Relaxed structures: amorphous SiO2/HfO2 with an oxide layer of 75% Ra and 25% Nd

Each slab has the added oxide between SiO2 below and HfO2 above. Learned potentials melted, quenched and relaxed it. DFT then relaxed only its middle, for up to 12 steps.

A slab (Hf24Nd2O105Ra6Si24), relaxed in r2SCAN:
161
Lattice="10.5 0 0 0 10.5 0 0 0 30" pbc="T T F"
O 4.413 2.258 5.296
O 3.94 5.146 5.346
O 2.058 3.404 5.485
O 4.41 7.723 5.601
O 5.436 10.142 5.688
O 2.868 0.084 5.757
Si 3.628 3.621 5.83
O 1.858 6.798 5.755
O 9.622 7.086 5.804
Si 4.308 0.776 6.045
O 0.536 1.276 5.994
O 7.02 7.79 5.962
Si 3.434 6.524 6.082
O 0.703 9.109 6.175
O 10.113 3.799 6.326
Si 5.616 8.594 6.251
Si 0.883 2.815 6.414
O 7.891 5.193 6.435
Si 0.564 7.515 6.432
Si 1.424 10.497 6.493
Si 8.194 6.815 6.556
O 8.135 2.381 7.147
Si 8.693 3.921 7.099
O 3.928 3.719 7.419
O 4.317 1.161 7.637
O 3.536 6.479 7.692
O 1.507 2.741 7.93
O 5.439 8.671 7.868
O 0.491 7.145 8.028
O 1.609 0.13 8.115
O 8.406 7.182 8.136
O 6.822 0.281 8.165
Si 7.302 1.797 8.431
Si 4.563 2.6 8.374
O 6.127 2.892 8.471
O 8.848 4.271 8.66
Si 1.221 1.483 8.918
Si 6.03 9.64 9.019
O 10.138 1.473 9.137
Si 9.74 7.282 9.075
Si 3.914 6.478 9.262
O 5.497 5.918 9.424
O 7.846 1.883 9.922
O 4.02 2.582 9.878
O 3.78 7.832 10.039
O 6.98 8.773 10.001
O 5.096 10.496 10.027
O 3.039 5.301 10.068
O 9.883 8.619 10.064
Si 8.947 4.619 10.209
O 9.723 6.051 10.2
O 1.803 1.448 10.423
Si 9.323 1.786 10.483
O 7.471 4.764 10.888
Si 6.087 5.628 10.88
O 9.638 3.337 11.022
Si 3.137 2.044 11.103
O 9.496 0.532 11.478
Si 9.66 9.364 11.548
Si 5.364 0.357 11.609
Si 3.306 4.893 11.619
Si 6.83 8.457 11.579
O 4.981 4.808 11.773
O 6.433 6.913 11.821
O 3.835 0.891 12.023
O 6.456 1.378 12.003
O 2.794 3.357 11.977
O 8.29 8.735 12.204
Ra 2.828 8.389 12.318
O 5.641 9.349 12.257
O 0.317 9.23 12.637
O 2.646 5.801 12.725
Ra 6.731 3.325 13.471
Ra 1.162 4.3 14.523
Nd 0.277 0.203 14.638
O 2.093 1.709 14.747
O 8.85 4.353 14.697
O 5.782 0.47 14.834
O 8.464 10.386 14.896
O 2.465 9.331 14.957
Nd 3.696 0.555 15.631
Si 7.198 0.596 15.609
O 7.321 2.205 15.899
O 2.532 6.461 16.002
O 10.15 2.093 16.112
Ra 8.361 7.725 16.054
O 0.17 8.873 16.339
Hf 8.816 3.535 16.43
Hf 2.024 8.214 16.584
O 10.253 5.028 17.034
O 7.092 10.296 17.07
O 7.367 4.917 17.393
O 3.135 9.716 17.596
Ra 3.71 5.116 17.957
Ra 0.051 0.427 18.292
O 1.636 7.173 18.603
O 8.432 2.012 18.723
Hf 0.124 5.666 18.811
O 8.921 7.056 18.827
Hf 7.046 0.47 18.943
O 2.33 1.576 18.901
O 5.261 1.64 18.856
O 5.588 6.691 18.933
Hf 7.356 5.645 19.181
Hf 3.786 0.179 19.283
O 1.41 4.274 19.323
O 5.619 9.62 19.564
O 8.371 9.727 19.676
O 9.168 4.62 19.782
O 3.77 3.887 20.347
O 6.797 4.063 20.328
O 0.363 9.171 20.414
Hf 2.03 2.786 20.451
Hf 8.72 2.839 20.506
Hf 1.847 7.848 20.542
Hf 5.224 7.864 20.501
O 3.364 9.147 20.454
Hf 5.317 2.764 20.596
Hf 9.114 8.163 20.558
O 0.077 1.99 20.844
O 7.103 1.494 20.987
O 0.155 6.646 20.982
O 3.609 6.711 21.023
O 7.173 7.053 20.982
O 3.686 1.375 21.062
O 1.875 2.689 22.659
O 5.376 2.686 22.657
O 8.877 2.686 22.657
O 1.875 7.939 22.666
O 5.375 7.937 22.661
O 8.88 7.936 22.664
O 1.878 0.162 22.856
O 5.378 0.161 22.854
O 8.882 0.16 22.856
O 1.878 5.413 22.859
O 5.376 5.413 22.858
O 8.879 5.411 22.857
Hf 0.129 1.276 23.143
Hf 3.628 1.276 23.142
Hf 7.13 1.274 23.141
Hf 3.627 6.527 23.149
Hf 7.129 6.525 23.148
Hf 0.128 6.527 23.151
Hf 1.877 3.939 24.245
Hf 5.377 3.937 24.243
Hf 8.878 3.937 24.243
Hf 1.878 9.192 24.249
Hf 5.378 9.19 24.245
Hf 8.88 9.189 24.247
O 0.125 2.644 24.616
O 3.63 2.645 24.613
O 7.128 2.645 24.611
O 0.126 7.894 24.625
O 3.633 7.896 24.621
O 7.125 7.897 24.616
O 0.128 5.085 24.673
O 3.626 5.085 24.672
O 7.128 5.085 24.671
O 0.13 10.336 24.672
O 3.627 10.338 24.669
O 7.13 10.338 24.668

A slab (Hf24Nd2O105Ra6Si24), relaxed in r2SCAN:
161
Lattice="10.5 0 0 0 10.5 0 0 0 30" pbc="T T F"
O 0.461 9.756 5.35
O 0.655 1.933 5.455
O 9.621 7.134 5.545
O 3.019 0.403 5.783
O 9.746 4.379 5.849
Si 1.363 0.512 5.959
Si 9.87 8.713 6.044
O 8.379 9.39 6.034
Si 10.28 2.947 6.44
Si 9.252 5.818 6.493
O 5.738 10.232 6.463
Si 4.124 10.233 6.84
O 7.651 5.815 6.899
O 3.642 8.702 6.901
O 8.962 2.128 6.978
O 4.944 6.432 6.977
Si 7.14 9.61 7.091
O 2.16 6.698 7.44
O 0.056 8.493 7.497
O 1.25 0.537 7.576
Si 3.674 7.267 7.612
Si 6.43 6.566 7.691
O 0.745 3.134 7.756
O 10.139 5.967 7.849
O 6.796 8.162 7.754
Si 0.728 7.141 8.092
O 7.773 0.113 8.204
O 4.055 0.388 8.334
Si 8.644 1.46 8.43
Si 0.999 1.764 8.613
O 10.063 1.321 9.21
O 6.143 5.999 9.213
O 3.961 7.389 9.207
O 7.848 2.528 9.35
O 2.29 1.811 9.583
Si 3.149 0.399 9.701
O 0.798 7.538 9.673
O 1.887 9.859 9.863
O 8.457 5.038 9.986
O 9.561 9.551 10.2
Si 7.357 6.22 10.327
O 7.793 7.772 10.263
Si 0.596 9.014 10.375
Si 8.399 3.485 10.521
O 2.492 5.515 10.674
Si 3.539 6.824 10.704
O 6.899 10.36 10.805
O 4.222 0.161 10.873
Si 8.113 9.256 10.899
O 9.814 3.009 11.151
O 4.784 6.255 11.584
O 7.323 3.411 11.736
O 2.994 7.992 11.665
Si 5.567 0.113 11.833
O 7.255 6.011 11.937
O 1.946 2.975 11.966
Si 2.133 4.628 11.995
O 0.669 8.871 11.986
Si 0.316 3.084 12.427
O 0.57 4.763 12.54
O 8.364 9.137 12.506
O 5.438 1.353 12.833
Si 7.147 4.627 12.783
O 5.749 9.264 12.786
Si 2.088 8.672 12.855
O 3.135 5.043 13.157
Si 4.573 5.794 13.159
O 5.663 4.569 13.439
Ra 9.726 6.834 13.407
O 2.552 10.087 13.402
O 10.462 2.25 13.712
Si 7.13 9.103 13.671
O 8.186 4.641 13.985
O 1.615 7.713 14.045
Nd 3.41 1.558 14.202
O 4.739 6.788 14.356
O 7.438 7.704 14.364
O 7.394 10.247 14.74
Ra 7.251 2.237 15.028
Ra 10.398 10.249 15.105
O 2.71 3.38 15.334
Nd 6.727 6.07 15.715
O 4.857 1.875 15.955
O 2.015 0.619 16.345
Ra 0.248 3.632 16.313
Ra 3.062 7.477 16.287
O 9.098 1.239 16.76
O 8.884 5.822 16.775
Hf 3.876 3.421 16.906
O 5.436 4.646 17.034
O 5.527 7.297 17.156
Ra 5.885 10.191 17.371
O 2.449 4.916 17.548
O 3.481 9.494 18.225
Hf 2.063 0.449 18.301
O 0.233 9.983 18.385
O 3.404 2.134 18.457
O 0.483 2.075 18.635
O 0.387 7.285 18.626
Hf 9.248 0.98 18.699
O 7.317 1.807 18.689
Hf 9.03 6.179 18.708
O 7.427 7.479 18.695
Hf 5.671 6.101 18.825
O 3.698 6.838 19.019
O 10.467 4.768 19.214
Hf 1.85 5.873 19.213
O 7.551 4.899 19.309
O 5.138 4.237 19.666
O 5.559 9.54 19.99
O 8.811 9.849 19.992
Hf 7.046 3.095 20.123
Hf 3.729 8.593 20.124
Hf 0.263 8.686 20.136
O 2.017 9.731 20.242
Hf 3.775 2.94 20.315
Hf 0.495 3.167 20.328
O 2.232 4.363 20.43
Hf 7.262 8.567 20.359
O 9.074 2.29 20.569
O 5.668 7.067 20.705
O 9.113 7.273 20.703
O 2.022 1.865 20.78
O 5.484 1.943 20.798
O 1.906 7.259 20.765
O 0.283 3.141 22.391
O 3.78 3.142 22.388
O 7.282 3.143 22.389
O 0.286 8.394 22.384
O 3.784 8.393 22.386
O 7.286 8.394 22.385
O 0.283 0.614 22.584
O 3.783 0.615 22.581
O 7.285 0.618 22.583
O 0.28 5.866 22.585
O 3.784 5.866 22.584
O 7.281 5.865 22.583
Hf 2.032 1.729 22.872
Hf 5.534 1.73 22.87
Hf 9.034 1.731 22.874
Hf 2.032 6.979 22.869
Hf 5.533 6.981 22.87
Hf 9.03 6.979 22.871
Hf 0.281 4.393 23.975
Hf 3.782 4.393 23.973
Hf 7.28 4.393 23.973
Hf 0.283 9.641 23.972
Hf 3.783 9.644 23.971
Hf 7.284 9.644 23.971
O 2.033 3.098 24.345
O 5.532 3.097 24.343
O 9.034 3.099 24.346
O 2.032 8.348 24.34
O 5.535 8.349 24.341
O 9.033 8.348 24.342
O 2.033 0.289 24.398
O 5.532 0.289 24.395
O 9.032 0.29 24.4
O 2.032 5.539 24.396
O 5.532 5.539 24.397
O 9.029 5.539 24.399

A slab (Hf24Nd2O105Ra6Si24), relaxed in r2SCAN:
161
Lattice="10.5 0 0 0 10.5 0 0 0 30" pbc="T T F"
O 3.448 8.718 5.196
O 6.03 9.548 5.326
O 0.634 7.739 5.351
O 8.596 8.468 5.684
O 4.009 0.845 5.792
Si 2.166 7.961 5.922
Si 4.506 9.771 5.907
O 7.993 0.663 5.957
O 9.42 3.087 6.076
O 2.666 6.396 6.148
Si 7.485 9.611 6.099
O 9.349 5.873 6.167
Si 9.773 7.464 6.24
O 10.472 0.589 6.342
O 3.148 3.468 6.26
Si 9.185 1.55 6.635
Si 3.411 1.947 6.855
Si 9.834 4.478 6.881
Si 2.521 4.906 6.856
O 0.948 4.583 7.03
O 1.863 9.152 7.036
Si 1.078 0.036 7.397
O 2.069 1.305 7.513
O 4.611 9.432 7.505
O 7.209 9.273 7.661
O 10.144 7.732 7.817
O 8.902 1.745 8.236
O 4.399 2.02 8.152
O 3.348 5.159 8.213
O 9.188 4.302 8.37
Si 5.838 8.989 8.459
O 0.243 10.16 8.737
O 5.655 7.423 8.848
Si 9.491 2.917 9.191
Si 10.408 8.603 9.163
O 0.623 2.844 9.341
Si 4.442 2.308 9.732
Si 3.718 5.012 9.763
O 8.907 8.817 9.768
O 4.815 3.854 9.948
O 5.457 9.548 9.952
O 0.953 7.877 10.064
O 5.629 1.531 10.492
O 2.964 2.059 10.452
Si 1.653 3.053 10.557
O 2.335 4.551 10.56
O 4.346 6.255 10.558
Si 5.54 7.412 10.582
O 8.93 2.763 10.706
O 7.127 7.44 11.05
Si 5.868 0.094 11.158
Si 8.167 8.709 11.152
O 7.356 10.105 11.48
O 0.774 2.799 11.918
O 4.957 8.013 12.036
Si 9.685 2.248 12.064
Ra 2.029 7.155 12.144
O 9.786 0.662 12.21
O 9.251 8.559 12.342
O 4.934 10.496 12.469
O 1.283 9.575 12.761
Si 10.236 9.773 12.985
O 8.933 2.749 13.394
Si 4.923 9.037 13.354
Ra 2.753 1.381 13.749
O 7.328 4.899 13.879
O 0.304 6.048 14.009
O 3.545 8.835 14.085
O 6.168 9.127 14.375
Si 8.088 3.693 14.486
O 9.886 9.702 14.546
Ra 8.221 7.212 14.607
O 1.536 3.715 14.947
Si 0.428 4.874 15.079
O 9.428 4.13 15.433
O 7.277 2.722 15.541
Ra 1.657 8.269 15.767
O 3.839 2.42 16.005
O 1.912 0.454 16.058
Ra 9.78 1.171 16.082
O 5.782 7.311 16.362
Hf 6.179 9.341 16.549
O 0.695 5.528 16.561
O 8.061 9.604 16.725
Hf 5.666 2.676 16.85
O 5.114 4.707 16.786
O 5.386 0.655 16.911
Nd 2.668 4.208 17.089
Si 6.042 5.978 17.214
O 3.746 9.124 17.23
O 7.61 5.657 17.251
Hf 3.246 0.63 17.449
Nd 9.451 4.516 17.932
O 1.028 3.115 18.314
O 3.988 2.502 18.43
O 2.802 6.521 18.43
O 6.098 9.047 18.636
O 6.635 2.924 18.663
O 5.465 6.385 18.74
O 1.591 10.392 18.698
Hf 4.112 8.101 18.887
O 0.004 6.285 19.053
Ra 9.405 9.554 19.128
O 9.34 2.765 19.635
O 4.062 10.139 19.689
O 7.674 0.619 20.152
O 2.633 4.388 20.235
Hf 1.787 6.31 20.156
Hf 0.854 2.825 20.289
Hf 4.131 2.984 20.326
O 7.959 4.923 20.293
O 7.916 7.587 20.271
Hf 7.501 2.634 20.369
O 2.684 8.126 20.401
Hf 6.016 10.012 20.386
Hf 6.39 6.263 20.493
O 2.672 1.698 20.646
Hf 2.159 10.23 20.564
Hf 9.374 6.358 20.696
O 0.342 0.931 21.001
O 5.452 1.445 21.004
O 5.428 4.489 21.015
O 0.168 7.896 21.049
O 5.379 8.044 20.981
O 0.197 4.706 21.052
O 1.536 2.861 22.645
O 6.786 2.851 22.646
O 1.538 6.35 22.64
O 6.787 6.353 22.643
O 6.788 9.847 22.645
O 1.538 9.853 22.644
O 4.261 2.851 22.839
O 9.509 2.856 22.836
O 4.262 6.351 22.836
O 9.512 6.353 22.833
O 4.262 9.85 22.836
O 9.514 9.856 22.838
Hf 0.126 1.106 23.129
Hf 5.377 1.1 23.129
Hf 0.129 4.605 23.126
Hf 5.377 4.602 23.128
Hf 0.129 8.102 23.124
Hf 5.38 8.1 23.129
Hf 2.792 2.852 24.227
Hf 8.043 2.853 24.229
Hf 2.793 6.35 24.224
Hf 8.046 6.351 24.226
Hf 2.793 9.849 24.226
Hf 8.044 9.851 24.227
O 1.5 1.108 24.598
O 6.749 1.101 24.599
O 1.501 4.608 24.602
O 6.752 4.605 24.599
O 1.502 8.102 24.596
O 6.752 8.102 24.602
O 9.194 8.101 24.648
O 3.94 1.099 24.651
O 9.19 1.104 24.654
O 3.942 4.601 24.652
O 9.193 4.603 24.652
O 3.942 8.1 24.652

A slab (Hf24Nd2O105Ra6Si24), relaxed in r2SCAN:
161
Lattice="10.5 0 0 0 10.5 0 0 0 30" pbc="T T F"
O 6.463 9.793 5.306
O 0.962 0.732 5.359
O 8.982 10.395 5.367
O 8.366 7.775 5.544
O 3.79 0.089 5.587
O 9.45 2.54 5.607
O 7.145 3.904 5.687
O 9.337 5.275 5.917
Si 7.912 9.303 5.885
Si 9.97 1.032 5.967
O 4.889 5.607 5.99
O 4.597 8.189 6.034
Si 5.062 9.721 6.144
Si 2.286 0.317 6.223
O 4.737 3.018 6.23
Si 8.681 3.822 6.255
Si 5.747 4.28 6.421
Si 9.066 6.73 6.598
Si 4.341 6.861 6.895
O 0.046 7.358 6.929
O 1.889 9.407 6.935
O 2.49 1.681 7.097
O 2.732 6.909 7.24
Si 3.699 2.698 7.419
Si 1.471 7.931 7.492
O 7.829 9.237 7.518
O 9.979 0.842 7.583
O 5.452 10.163 7.683
O 8.748 3.639 7.874
O 8.011 6.479 7.858
O 3.157 4.156 7.96
O 6.177 4.528 7.972
O 5.326 6.929 8.204
O 4.516 2.015 8.638
O 0.675 4.201 8.598
Si 6.609 5.971 8.579
Si 6.807 9.943 8.573
O 7.643 0.836 8.876
Si 9.252 0.75 9.026
Si 9.726 3.639 9.133
O 1.068 8.067 9.107
Si 2.197 4.07 9.296
O 9.602 9.811 9.717
O 9.816 2.121 9.773
O 2.682 2.634 10.048
O 6.309 9.443 10.023
O 9.128 4.737 10.129
O 6.594 6.039 10.136
Si 4.497 2.401 10.214
Si 0.074 8.617 10.306
O 2.618 5.059 10.546
O 5.657 3.559 10.562
O 4.664 0.97 10.96
O 9.707 7.22 11.025
Si 6.169 4.988 11.283
Si 9.064 5.667 11.444
O 0.956 9.387 11.427
Si 5.819 10.263 11.398
O 7.171 0.569 11.889
Nd 1.979 1.089 11.896
Si 3.348 4.761 12.051
O 7.562 5.315 12.125
O 4.84 5.469 12.08
O 3.721 3.144 12.192
O 5.1 9.394 12.481
O 10.017 4.955 12.553
O 0.574 2.474 12.887
O 8.44 2.717 12.866
Si 7.378 1.514 13.224
Ra 1.332 7.319 13.164
O 5.877 2.191 13.349
Si 9.835 3.444 13.333
O 2.49 5.149 13.274
Si 4.339 2.512 13.662
O 3.277 1.263 13.777
O 7.711 0.73 14.556
O 4.262 3.435 14.941
O 9.876 3.769 14.908
Ra 4.791 9.81 15.074
O 2.994 7.799 15.237
O 10.436 7.252 15.408
Ra 1.822 3.047 15.818
Ra 4.843 5.841 16.023
Ra 9.032 9.521 16.146
Hf 1.577 7.489 16.535
Nd 9.354 5.389 16.607
O 6.616 9.01 16.639
O 1.854 5.478 16.798
O 7.285 6.053 16.797
O 1.143 9.376 17
Ra 6.865 2.175 17.761
O 10.441 6.776 18.305
O 5.277 0.221 18.441
O 8.284 4.324 18.404
O 5.484 4.325 18.451
O 2.74 0.648 18.609
O 2.867 3.737 18.583
O 0.331 3.814 18.564
O 5.274 7.307 18.574
O 2.417 7.538 18.563
Hf 6.47 9.083 18.585
O 0.226 0.723 18.704
O 8.107 10.294 18.823
Hf 1.648 5.481 18.875
Hf 1.551 9.528 18.936
Hf 6.875 5.779 18.957
O 7.896 7.668 19.142
Hf 1.647 2.237 19.262
Hf 9.348 0.595 20.14
O 8.294 2.236 20.051
Hf 4.361 3.921 20.116
Hf 9.371 3.912 20.099
Hf 9.541 7.203 20.124
Hf 4.266 0.507 20.151
Hf 4.066 7.468 20.172
O 3.093 5.666 20.273
O 0.051 9.11 20.39
O 3.014 9.26 20.355
O 5.515 2.195 20.527
O 8.301 5.614 20.512
O 3.028 2.201 20.641
O 0.384 5.618 20.578
O 5.58 5.683 20.646
O 5.559 9.161 20.587
O 0.256 2.251 20.71
O 4.398 0.426 22.275
O 9.651 0.432 22.261
O 4.399 3.915 22.282
O 9.651 3.927 22.261
O 4.401 7.413 22.274
O 9.653 7.425 22.258
O 1.676 0.428 22.47
O 6.921 0.427 22.459
O 1.676 3.926 22.474
O 6.923 3.925 22.464
O 1.679 7.428 22.465
O 6.925 7.424 22.455
Hf 0.562 5.678 22.749
Hf 0.563 9.177 22.75
Hf 0.56 2.178 22.753
Hf 5.804 2.175 22.761
Hf 5.806 5.674 22.76
Hf 5.808 9.174 22.752
Hf 8.392 0.428 23.843
Hf 8.395 3.928 23.846
Hf 8.394 7.427 23.841
Hf 3.143 0.423 23.861
Hf 3.141 3.922 23.866
Hf 3.143 7.423 23.859
O 4.435 2.168 24.239
O 9.682 2.181 24.218
O 4.434 5.672 24.234
O 9.683 5.681 24.213
O 4.435 9.169 24.223
O 9.682 9.178 24.211
O 1.991 2.175 24.29
O 7.243 2.177 24.28
O 1.991 5.678 24.286
O 7.244 5.681 24.28
O 1.992 9.175 24.287
O 7.243 9.177 24.273

A slab (Hf24Nd2O105Ra6Si24), relaxed in r2SCAN:
161
Lattice="10.5 0 0 0 10.5 0 0 0 30" pbc="T T F"
O 3.967 4.629 5.161
O 3.258 1.998 5.396
O 1.226 3.705 5.452
O 4.621 7.228 5.494
Si 2.859 3.557 5.756
O 6.643 5.344 5.824
Si 5.016 5.669 5.908
O 9.648 1.973 6.225
O 9.304 4.615 6.204
O 6.356 9.007 6.159
O 3.869 9.921 6.213
O 8.404 7.239 6.262
Si 10.417 3.417 6.435
Si 4.815 8.59 6.428
O 8.76 9.915 6.386
Si 3.644 0.997 6.643
Si 8.084 5.656 6.589
Si 7.81 8.662 6.791
Si 8.967 0.831 7.173
O 5.014 1.647 7.232
O 2.965 3.715 7.368
O 4.716 5.544 7.486
O 7.546 1.38 7.732
O 2.458 1.23 7.785
O 0.539 3.223 7.954
O 4.599 8.04 7.957
O 2.336 6.853 8.142
O 8.011 5.58 8.217
Si 2.073 2.758 8.32
Si 6.07 1.26 8.379
Si 3.93 6.607 8.384
O 7.625 8.585 8.424
O 9.85 0.458 8.468
O 5.637 10.237 8.747
O 10.43 6.488 8.941
O 0.984 8.976 9.033
Si 1.236 7.38 9.316
O 5.944 2.465 9.398
Si 9.083 5.716 9.409
Si 6.68 9.273 9.568
Si 0.235 10.267 9.626
O 2.645 3.086 9.772
O 4.203 6.368 9.927
O 9.243 4.21 10.05
O 1.098 0.908 10.399
O 7.425 10.464 10.458
O 8.446 6.595 10.598
O 6.217 8.265 10.73
O 9.787 9.692 10.847
Si 5.986 2.998 10.885
O 5.91 4.616 10.918
O 1.501 7.251 10.918
Si 3.197 3.137 11.27
Si 4.664 5.619 11.25
Si 8.804 3.473 11.432
O 7.422 2.581 11.497
O 4.632 2.392 11.57
Si 8.523 10.286 11.598
O 3.469 4.653 11.73
O 9.913 2.374 11.769
Si 0.831 1.545 11.928
O 2.053 2.59 12.222
Si 8.642 6.264 12.166
O 5.085 6.65 12.4
Si 6.148 7.916 12.364
O 8.38 4.666 12.472
O 10.15 6.376 12.623
Si 1.115 7.124 12.58
O 7.576 7.24 12.881
O 0.811 0.536 13.085
O 8.309 10.37 13.105
O 5.661 9.066 13.295
O 2.223 6.297 13.352
O 0.836 8.454 13.442
Ra 3.337 8.605 14.377
Ra 2.977 3.939 14.76
Nd 10.091 10.151 14.797
O 0.241 3.606 14.853
Ra 7.422 3.645 15.047
O 8.912 1.46 15.642
O 5.51 2.184 15.902
Ra 0.114 6.057 15.995
Ra 6.608 10.38 15.998
O 1.063 0.754 16.129
O 2.721 6.742 16.194
O 5.272 4.96 16.319
Hf 0.023 2.48 16.4
O 9.18 8.776 16.589
O 5.273 8.129 16.97
O 1.622 3.833 17.116
O 9.067 3.888 17.224
Hf 4.307 6.408 17.219
Ra 1.87 9.267 17.897
Nd 5.355 3.16 17.954
O 10.442 7.175 18.534
Hf 8.868 8.556 18.51
O 4.314 10.226 18.549
O 7.269 1.937 18.635
O 3.471 2.142 18.75
O 7.219 7.266 18.741
O 0.175 2.375 18.822
O 3.838 4.922 18.808
O 3.718 7.536 18.929
O 7.235 9.823 18.881
Hf 2.039 3.458 18.996
Hf 8.649 3.361 19.079
Hf 5.498 8.681 19.109
O 6.893 4.468 19.311
O 9.951 10.02 19.327
O 1.681 5.044 20.177
O 9.206 4.952 20.243
O 1.988 10.341 20.215
Hf 3.772 0.76 20.255
Hf 6.996 0.833 20.324
Hf 7.344 6.095 20.325
Hf 0.32 0.963 20.362
Hf 3.438 6.228 20.364
Hf 0.158 6.39 20.35
O 5.451 2.081 20.743
O 5.455 7.075 20.742
O 5.436 9.969 20.747
O 8.848 1.939 20.773
O 1.923 2.3 20.838
O 8.911 7.503 20.799
O 1.886 7.45 20.86
O 0.171 0.964 22.465
O 3.676 0.965 22.47
O 7.173 0.966 22.468
O 0.174 6.214 22.465
O 3.675 6.215 22.468
O 7.169 6.215 22.47
O 0.175 3.489 22.66
O 3.676 3.491 22.661
O 7.17 3.492 22.662
O 0.173 8.741 22.66
O 3.676 8.741 22.661
O 7.171 8.743 22.66
Hf 1.926 2.376 22.948
Hf 8.922 2.376 22.95
Hf 1.924 7.627 22.947
Hf 8.923 7.627 22.95
Hf 5.423 2.374 22.952
Hf 5.424 7.624 22.951
Hf 0.175 4.961 24.049
Hf 0.174 10.214 24.05
Hf 3.675 4.961 24.052
Hf 7.173 4.96 24.054
Hf 3.676 10.21 24.052
Hf 7.174 10.212 24.052
O 1.92 1.007 24.422
O 5.427 1.005 24.428
O 8.926 1.006 24.425
O 1.921 6.255 24.419
O 5.423 6.254 24.426
O 8.925 6.253 24.42
O 1.927 3.813 24.476
O 5.422 3.811 24.483
O 8.923 3.811 24.476
O 1.926 9.066 24.474
O 5.425 9.062 24.479
O 8.923 9.063 24.476

A slab (Hf24Nd2O105Ra6Si24), relaxed in r2SCAN:
161
Lattice="10.5 0 0 0 10.5 0 0 0 30" pbc="T T F"
O 2.502 4.258 5.139
O 5.231 5.897 5.361
O 10.445 3.09 5.558
Si 3.899 4.96 5.789
O 7.493 2.953 5.983
O 7.966 6.501 6.018
O 4.702 3.563 6.116
Si 1.437 3.488 6.152
Si 9.06 3.06 6.498
Si 6.396 6.218 6.505
O 0.376 6.528 6.531
O 2.119 2.193 6.816
O 3.147 6.063 6.761
Si 6.14 3.351 6.865
Si 9.309 6.097 6.901
O 9.16 4.525 7.142
O 6.425 4.864 7.442
O 5.918 7.503 7.361
O 9.197 1.808 7.531
O 1.319 4.409 7.512
Si 1.668 5.991 7.452
O 5.834 2.175 7.935
O 5.696 10.062 8.1
O 3.481 0.656 8.181
O 9.209 6.753 8.349
Si 2.323 1.757 8.369
Si 6.169 8.598 8.521
Si 5.029 0.92 8.6
O 7.749 8.847 8.712
O 0.892 1.212 8.89
O 1.892 6.64 8.931
Si 9.854 1.72 9.014
O 2.626 2.965 9.39
Si 8.787 7.864 9.494
O 8.635 1.131 9.906
O 10.38 3.012 9.983
O 5.666 8.067 9.971
O 5.04 1.165 10.153
O 9.933 8.72 10.321
Si 1.443 3.28 10.466
Si 1.837 6.319 10.491
O 7.977 6.933 10.596
O 1.229 4.848 10.698
O 3.375 6.423 10.832
Si 6.574 7.572 11.288
Si 8.167 1.614 11.435
O 7.899 3.198 11.523
O 0.769 7.002 11.502
O 1.918 9.268 11.588
Si 5.175 1.005 11.725
Si 0.394 8.61 11.706
O 2.061 2.777 11.863
Nd 9.404 4.861 11.909
O 5.736 6.296 11.934
O 6.764 0.936 12.035
Si 4.153 6.334 12.236
O 4.343 10.227 12.244
O 9.391 1.053 12.331
O 6.914 8.663 12.331
O 4.579 2.384 12.36
Si 3.126 9.248 12.72
Si 3.27 3.274 12.839
O 3.723 4.863 12.811
O 3.691 7.714 12.984
O 10.338 8.881 13.171
O 10.214 3.369 13.285
Si 9.819 1.859 13.732
O 8.377 5.723 13.659
Ra 6.424 3.602 14.108
O 2.609 9.813 14.134
O 0.554 1.069 14.446
O 3.024 2.958 14.358
O 8.453 1.835 14.621
Ra 7.298 9.599 14.641
Hf 0.639 9.438 15.114
Si 8.697 5.778 15.241
Hf 2.789 1.201 15.401
O 10.151 5.377 15.777
O 4.698 1.075 15.914
O 5.106 6.337 15.925
O 0.895 7.685 15.892
O 7.649 4.753 16.006
O 8.329 7.179 16.017
O 9.533 9.845 16.258
O 1.848 10.289 16.548
O 1.926 2.282 16.807
Ra 9.628 2.938 16.919
Ra 3.165 4.662 17.145
Ra 3.463 8.18 17.12
Hf 6.596 6.257 17.15
Hf 10.312 6.787 17.43
Si 9.278 9.84 17.872
Nd 5.748 1.278 18.121
O 7.89 0.1 18.166
O 0.527 5.053 18.226
O 6.313 8.012 18.204
O 5.819 4.821 18.261
Hf 1.847 1.126 18.493
O 1.186 7.791 18.486
O 9.174 8.314 18.474
O 3.764 2.576 18.577
O 3.723 10.282 18.578
O 0.063 10.49 18.672
O 8.148 6.04 18.826
O 7.41 2.762 18.88
O 0.622 2.557 19.244
O 3.584 6.426 19.39
Hf 7.162 4.512 19.77
Hf 7.376 7.911 19.87
Hf 0.448 4.445 20.15
Hf 0.421 8.202 20.29
O 5.22 1.162 20.424
O 2.535 1.104 20.503
Hf 3.826 2.668 20.521
O 0.055 6.361 20.455
Hf 3.947 10.042 20.497
Ra 8.905 1.255 20.607
O 6.344 6.366 20.608
O 9.082 3.989 20.872
O 5.636 8.919 20.901
O 9.056 8.934 20.941
O 2.333 4.109 20.994
O 5.347 4.107 20.968
Hf 4.438 6.162 20.983
O 2.223 8.951 21.011
O 0.412 2.436 22.654
O 3.91 2.436 22.654
O 7.412 2.438 22.653
O 0.413 7.686 22.656
O 3.911 7.686 22.657
O 7.415 7.687 22.656
O 7.417 4.964 22.848
O 0.416 10.212 22.85
O 7.416 10.213 22.847
O 0.418 4.963 22.851
O 3.917 4.962 22.85
O 3.916 10.211 22.85
Hf 2.166 3.847 23.14
Hf 5.667 3.849 23.138
Hf 9.167 3.849 23.138
Hf 2.166 9.098 23.142
Hf 5.666 9.1 23.139
Hf 9.166 9.099 23.14
Hf 0.416 1.185 24.238
Hf 3.917 1.185 24.238
Hf 7.417 1.185 24.237
Hf 0.418 6.434 24.241
Hf 3.918 6.432 24.241
Hf 7.418 6.434 24.24
O 2.163 2.477 24.613
O 5.664 2.479 24.609
O 9.164 2.479 24.61
O 2.163 7.727 24.616
O 5.664 7.728 24.612
O 9.166 7.729 24.613
O 2.167 0.036 24.664
O 5.668 0.037 24.663
O 9.166 0.037 24.664
O 2.169 5.286 24.665
O 5.669 5.287 24.664
O 9.168 5.287 24.664
